Relaxed structures: Pm-3m KMgF3(100) on Pm-3m SrMnO3(100)

2 cells of KMgF3(100) on 1 of SrMnO3(100), with [01-1] along [011]; the film is strained by −4.1% and −4.1% in the plane and +2.9% along its normal. The learned potential PET-MAD placed the film on the substrate, for up to three pairs of terminations. DFT then relaxed up to 6 Å on each side of the interface, with the rest of the substrate held and the rest of the film rigid, and the same atoms of each slab alone.

The interface (30 F, 10 K, 10 Mg, 12 Mn, 36 O and 12 Sr atoms), relaxed in r2SCAN+rVV10:
110
Lattice="5.358 0 0 0 5.358 0 0 0 56" pbc="T T F"
O 1.342 1.335 7.371
O 4.02 1.34 7.372
Mn 2.681 2.678 7.439
O 1.341 4.014 7.371
O 4.022 4.018 7.37
Mn 0.002 5.356 7.439
Sr 2.68 0.001 9.215
Sr 0.002 2.678 9.215
O 2.679 2.678 9.289
O 0.001 5.356 9.289
O 1.342 1.337 11.184
O 4.02 1.339 11.184
Mn 2.679 2.678 11.189
O 1.337 4.015 11.184
O 4.017 4.02 11.185
Mn 0.001 5.356 11.189
O 0 0 13.086
Sr 2.679 0 13.086
Sr 0 2.679 13.086
O 2.679 2.679 13.086
Mn 0 0 14.98
O 1.339 1.339 14.98
O 4.019 1.339 14.98
Mn 2.679 2.679 14.98
O 1.339 4.019 14.98
O 4.019 4.019 14.98
O 0 0 16.875
Sr 2.679 0 16.875
Sr 0 2.679 16.875
O 2.679 2.679 16.875
Mn 0 0 18.769
O 1.339 1.339 18.769
O 4.019 1.339 18.769
Mn 2.679 2.679 18.769
O 1.339 4.019 18.769
O 4.019 4.019 18.769
O 0 0 20.663
Sr 2.679 0 20.663
Sr 0 2.679 20.663
O 2.679 2.679 20.663
Mn 0 0 22.558
O 1.339 1.339 22.558
O 4.019 1.339 22.558
Mn 2.679 2.679 22.558
O 1.339 4.019 22.558
O 4.019 4.019 22.558
O 0 0 24.444
Sr 2.679 0 24.42
Sr 0 2.679 24.42
O 2.679 2.679 24.444
Mn 5.357 0 26.361
O 4.002 1.324 26.35
O 1.323 1.356 26.35
Mn 2.678 2.679 26.361
O 1.355 4.035 26.351
O 4.034 4.003 26.35
Sr 2.678 0 28.13
Sr 5.357 2.679 28.13
O 5.357 0 28.236
O 2.678 2.679 28.236
Mg 5.357 0.001 30.254
F 1.605 1.074 30.3
F 4.284 1.606 30.301
Mg 2.678 2.68 30.254
F 1.072 3.753 30.301
F 3.751 4.285 30.301
F 5.357 0.001 32.334
F 2.677 2.68 32.334
K 2.678 0.001 32.401
K 5.356 2.68 32.401
Mg 5.356 0.001 34.38
F 1.33 1.349 34.395
F 4.009 1.333 34.395
Mg 2.677 2.68 34.38
F 1.346 4.028 34.395
F 4.025 4.012 34.395
K 2.677 0.001 36.424
F 5.356 0.001 36.424
F 2.677 2.68 36.424
K 5.356 2.68 36.424
Mg 5.356 0.001 38.456
F 1.338 1.341 38.456
F 4.017 1.341 38.456
Mg 2.677 2.68 38.456
F 1.338 4.02 38.456
F 4.017 4.02 38.456
K 2.677 0.001 40.488
F 5.356 0.001 40.488
F 2.677 2.68 40.488
K 5.356 2.68 40.488
Mg 5.356 0.001 42.52
F 1.338 1.341 42.52
F 4.017 1.341 42.52
Mg 2.677 2.68 42.52
F 1.338 4.02 42.52
F 4.017 4.02 42.52
F 5.355 0.002 44.556
F 2.676 2.68 44.556
K 5.352 2.677 44.557
K 2.673 5.356 44.557
Mg 5.356 0.002 46.6
F 1.337 1.341 46.591
F 4.015 1.34 46.594
Mg 2.677 2.681 46.6
F 1.336 4.019 46.594
F 4.016 4.02 46.591
K 2.678 0.003 48.602
F 5.356 0.003 48.633
F 2.677 2.682 48.633
K 5.357 2.682 48.602

The strained slab of Pm-3m KMgF3(100) alone (30 F, 10 K and 10 Mg atoms), relaxed in r2SCAN+rVV10:
50
Lattice="5.358 0 0 0 5.358 0 0 0 32" pbc="T T F"
F 1.339 1.342 6.812
F 4.018 1.344 6.815
F 1.336 4.021 6.816
F 4.015 4.023 6.82
Mg 5.357 0.004 6.94
Mg 2.677 2.682 6.939
F 0 0.005 8.921
K 2.68 0.001 8.864
F 2.675 2.679 8.921
K 5.355 2.684 8.862
F 1.331 1.347 10.947
F 4.01 1.334 10.943
F 1.344 4.026 10.943
F 4.023 4.014 10.941
Mg 5.357 0.002 10.953
Mg 2.677 2.68 10.952
K 2.678 0.002 12.984
F 5.357 0.002 12.984
F 2.678 2.681 12.984
K 5.357 2.681 12.984
Mg 5.357 0.002 15.016
F 1.339 1.341 15.016
F 4.018 1.341 15.016
Mg 2.678 2.681 15.016
F 1.339 4.02 15.016
F 4.018 4.02 15.016
K 2.678 0.002 17.048
F 5.357 0.002 17.048
F 2.678 2.681 17.048
K 5.357 2.681 17.048
Mg 5.357 0.002 19.08
F 1.339 1.341 19.08
F 4.018 1.341 19.08
Mg 2.678 2.681 19.08
F 1.339 4.02 19.08
F 4.018 4.02 19.08
F 5.355 0.002 21.116
F 2.676 2.681 21.116
K 5.353 2.677 21.117
K 2.674 5.356 21.117
Mg 5.356 0.002 23.16
F 1.337 1.342 23.151
F 4.016 1.341 23.154
Mg 2.677 2.681 23.16
F 1.337 4.02 23.154
F 4.016 4.021 23.151
K 2.679 0.004 25.162
F 5.356 0.004 25.193
K 0 2.683 25.162
F 2.677 2.683 25.193

The interface (30 F, 10 K, 10 Mg, 12 Mn, 36 O and 12 Sr atoms), relaxed in r2SCAN+rVV10:
110
Lattice="5.358 0 0 0 5.358 0 0 0 56" pbc="T T F"
O 2.679 2.677 7.369
O 0.002 5.356 7.369
Sr 2.681 0.001 7.504
Sr 0.004 2.681 7.503
Mn 2.68 2.678 9.241
Mn 0.001 5.357 9.241
O 1.341 1.337 9.278
O 4.02 1.339 9.277
O 1.339 4.015 9.278
O 4.018 4.019 9.277
Sr 2.678 0.001 11.188
O 5.357 0 11.169
O 2.679 2.679 11.169
Sr 5.357 2.68 11.187
Mn 0 0 13.072
O 1.339 1.339 13.072
O 4.019 1.339 13.072
Mn 2.679 2.679 13.072
O 1.339 4.019 13.072
O 4.019 4.019 13.072
O 0 0 14.966
Sr 2.679 0 14.966
Sr 0 2.679 14.966
O 2.679 2.679 14.966
Mn 0 0 16.861
O 1.339 1.339 16.861
O 4.019 1.339 16.861
Mn 2.679 2.679 16.861
O 1.339 4.019 16.861
O 4.019 4.019 16.861
O 0 0 18.755
Sr 2.679 0 18.755
Sr 0 2.679 18.755
O 2.679 2.679 18.755
Mn 0 0 20.649
O 1.339 1.339 20.649
O 4.019 1.339 20.649
Mn 2.679 2.679 20.649
O 1.339 4.019 20.649
O 4.019 4.019 20.649
O 0 0 22.544
Sr 2.679 0 22.544
Sr 0 2.679 22.544
O 2.679 2.679 22.544
Mn 0 0 24.433
O 1.339 1.34 24.436
O 4.018 1.34 24.436
Mn 2.679 2.679 24.433
O 1.339 4.019 24.436
O 4.019 4.019 24.436
O 0 0.001 26.336
O 2.679 2.68 26.337
Sr 2.679 0 26.381
Sr 0 2.679 26.381
Mn 5.357 0 28.183
O 1.34 1.341 28.213
O 4.019 1.34 28.213
Mn 2.678 2.679 28.183
O 1.34 4.02 28.213
O 4.019 4.019 28.213
F 0 0 30.188
K 2.679 0 30.212
K 0 2.679 30.212
F 2.679 2.679 30.188
Mg 0.001 0 32.277
F 1.349 1.331 32.27
F 4.028 1.348 32.27
Mg 2.68 2.679 32.277
F 1.331 4.009 32.27
F 4.01 4.027 32.269
F 0.001 0 34.312
K 2.68 0 34.312
K 0.001 2.679 34.312
F 2.68 2.679 34.312
Mg 0.001 0 36.349
F 1.34 1.339 36.349
F 4.019 1.339 36.349
Mg 2.68 2.679 36.349
F 1.34 4.018 36.349
F 4.019 4.018 36.349
F 0.001 0 38.382
K 2.68 0 38.382
K 0.001 2.679 38.382
F 2.68 2.679 38.382
Mg 0.001 0 40.414
F 1.34 1.339 40.414
F 4.019 1.339 40.414
Mg 2.68 2.679 40.414
F 1.34 4.018 40.414
F 4.019 4.018 40.414
F 0.001 0 42.446
K 2.68 0 42.446
K 0.001 2.679 42.446
F 2.68 2.679 42.446
Mg 0.004 0 44.476
F 1.34 1.341 44.486
F 4.019 1.337 44.488
Mg 2.683 2.679 44.476
F 1.34 4.016 44.488
F 4.019 4.02 44.486
F 0.001 0.001 46.505
F 2.68 2.68 46.505
K 2.68 0 46.555
K 0.001 2.679 46.555
Mg 0 0 48.482
Mg 2.679 2.679 48.482
F 1.337 1.341 48.609
F 4.017 1.337 48.613
F 1.338 4.016 48.613
F 4.016 4.02 48.609

The strained slab of Pm-3m KMgF3(100) alone (30 F, 10 K and 10 Mg atoms), relaxed in r2SCAN+rVV10:
50
Lattice="5.358 0 0 0 5.358 0 0 0 32" pbc="T T F"
F 0.001 0 6.817
F 2.68 2.679 6.817
K 2.681 0 6.851
K 0.002 2.679 6.851
Mg 0.002 0 8.84
Mg 2.681 2.679 8.84
F 1.341 1.339 8.856
F 4.02 1.339 8.856
F 1.341 4.018 8.856
F 4.02 4.018 8.856
F 0.002 -0.001 10.886
K 2.681 -0.001 10.891
K 0.002 2.679 10.891
F 2.681 2.679 10.886
F 1.341 1.339 12.925
F 4.021 1.339 12.925
Mg 2.681 2.678 12.925
F 1.341 4.018 12.925
F 4.021 4.018 12.925
Mg 0.002 5.357 12.925
K 0.002 2.678 14.957
F 2.681 2.678 14.957
F 0.002 5.357 14.957
K 2.681 5.357 14.957
F 1.341 1.339 16.99
F 4.021 1.339 16.99
Mg 2.681 2.678 16.99
F 1.341 4.018 16.99
F 4.021 4.018 16.99
Mg 0.002 5.357 16.99
K 0.002 2.678 19.022
F 2.681 2.678 19.022
F 0.002 5.357 19.022
K 2.681 5.357 19.022
Mg 0.005 0 21.052
F 1.341 1.34 21.062
F 4.02 1.336 21.064
Mg 2.684 2.679 21.052
F 1.341 4.015 21.064
F 4.021 4.019 21.062
F 0.002 0 23.08
K 2.681 0 23.131
K 0.002 2.679 23.131
F 2.681 2.679 23.08
Mg 0.002 0 25.058
Mg 2.68 2.679 25.058
F 1.339 1.34 25.184
F 4.018 1.337 25.189
F 1.339 4.016 25.189
F 4.018 4.019 25.184

The interface (30 F, 10 K, 10 Mg, 12 Mn, 36 O and 12 Sr atoms), relaxed in r2SCAN+rVV10:
110
Lattice="5.358 0 0 0 5.358 0 0 0 56" pbc="T T F"
O 2.679 2.677 7.257
O 0.002 5.356 7.257
Sr 2.681 0.001 7.392
Sr 0.004 2.681 7.392
Mn 2.68 2.678 9.13
Mn 0.001 5.357 9.13
O 1.341 1.337 9.166
O 4.02 1.339 9.165
O 1.339 4.015 9.166
O 4.018 4.019 9.166
Sr 2.678 0.001 11.076
O 5.357 0 11.057
O 2.679 2.679 11.057
Sr 5.357 2.68 11.075
Mn 0 0 12.96
O 1.339 1.339 12.96
O 4.019 1.339 12.96
Mn 2.679 2.679 12.96
O 1.339 4.019 12.96
O 4.019 4.019 12.96
O 0 0 14.855
Sr 2.679 0 14.855
Sr 0 2.679 14.855
O 2.679 2.679 14.855
Mn 0 0 16.749
O 1.339 1.339 16.749
O 4.019 1.339 16.749
Mn 2.679 2.679 16.749
O 1.339 4.019 16.749
O 4.019 4.019 16.749
O 0 0 18.643
Sr 2.679 0 18.643
Sr 0 2.679 18.643
O 2.679 2.679 18.643
Mn 0 0 20.538
O 1.339 1.339 20.538
O 4.019 1.339 20.538
Mn 2.679 2.679 20.538
O 1.339 4.019 20.538
O 4.019 4.019 20.538
O 0 0 22.432
Sr 2.679 0 22.432
Sr 0 2.679 22.432
O 2.679 2.679 22.432
Mn 0 0 24.307
O 1.335 1.345 24.307
O 4.014 1.335 24.321
Mn 2.679 2.679 24.307
O 1.345 4.024 24.32
O 4.024 4.014 24.307
O 0.001 0.002 26.202
O 2.68 2.681 26.202
Sr 2.679 0.001 26.28
Sr 0 2.679 26.28
O 1.343 1.342 27.991
Mn 2.678 2.679 28.02
O 4.019 4.021 27.991
Mn 5.357 5.357 28.02
O 4.022 1.342 28.183
O 1.341 4.021 28.183
F 0.002 0.002 30.021
F 2.681 2.681 30.02
Mg 4.022 1.343 30.304
Mg 1.343 4.022 30.304
F 2.682 0.004 30.558
F 0.003 2.682 30.558
K 1.343 1.344 32.404
F 4.022 1.343 32.381
F 1.343 4.022 32.381
K 4.022 4.023 32.404
F 0.005 0.006 34.425
F 2.684 0.003 34.44
Mg 4.022 1.344 34.428
F 0.003 2.685 34.44
F 2.682 2.682 34.425
Mg 1.343 4.023 34.428
K 1.343 1.344 36.47
F 4.022 1.344 36.47
F 1.343 4.023 36.47
K 4.022 4.023 36.47
F 0.004 0.005 38.502
F 2.683 0.005 38.502
Mg 4.022 1.344 38.502
F 0.004 2.684 38.502
F 2.683 2.684 38.502
Mg 1.343 4.023 38.502
K 1.343 1.344 40.534
F 4.022 1.344 40.534
F 1.343 4.023 40.534
K 4.022 4.023 40.534
F 0.004 0.005 42.566
F 2.683 0.005 42.566
Mg 4.022 1.344 42.566
F 0.004 2.684 42.566
F 2.683 2.684 42.566
Mg 1.343 4.023 42.566
K 1.339 1.341 44.603
F 4.021 1.345 44.602
F 1.342 4.024 44.602
K 4.018 4.02 44.603
F 0.002 0.004 46.64
F 2.682 0.005 46.637
Mg 4.022 1.345 46.646
F 0.003 2.684 46.637
F 2.681 2.683 46.64
Mg 1.343 4.024 46.646
K 1.344 1.346 48.648
K 4.023 4.025 48.648
F 4.022 1.346 48.679
F 1.343 4.025 48.679
